Relaxed surfaces of ZrTa2C3 (Immm)

Miller indices refer to the conventional cell with roughly a = 3.2 Å, b = 4.6 Å, c = 9.7 Å. A slab's termination, or an adsorbate's site, needn't be the most stable one. Unless it was free, the lattice is the bulk crystal's, which may come from another functional.

A (103) slab (15 C, 10 Ta and 5 Zr atoms), relaxed in r2SCAN+rVV10:
30
Lattice="4.5327 0 0 -2.2664 6.791 0 0 0 24.1375" pbc="T T F"
C 0 2.282 7.547
Zr 2.266 2.28 7.542
C 2.266 4.58 7.55
C 0 6.737 7.488
Ta 0 4.543 7.697
Ta 2.266 6.777 7.719
C 0 0.006 9.8
Ta 0 2.258 9.821
C 2.266 2.32 9.794
C 0 4.497 9.753
Zr 2.266 0.041 9.855
Ta 2.266 4.523 9.857
Ta 0 0.016 12.007
C 0 2.239 12.025
C 2.266 0.049 12.113
Ta 2.266 2.271 12.13
Zr 0 4.539 12.069
C 2.266 4.539 12.069
Ta 2.266 0.03 14.316
Zr 0 2.246 14.283
C 2.266 2.281 14.338
Ta 2.266 4.556 14.28
C 2.266 6.758 14.344
C 0 4.581 14.384
Ta 2.266 2.302 16.419
Ta 0 4.535 16.441
Zr 0 0.008 16.595
C 2.266 0.006 16.59
C 0 2.341 16.649
C 2.266 4.499 16.588
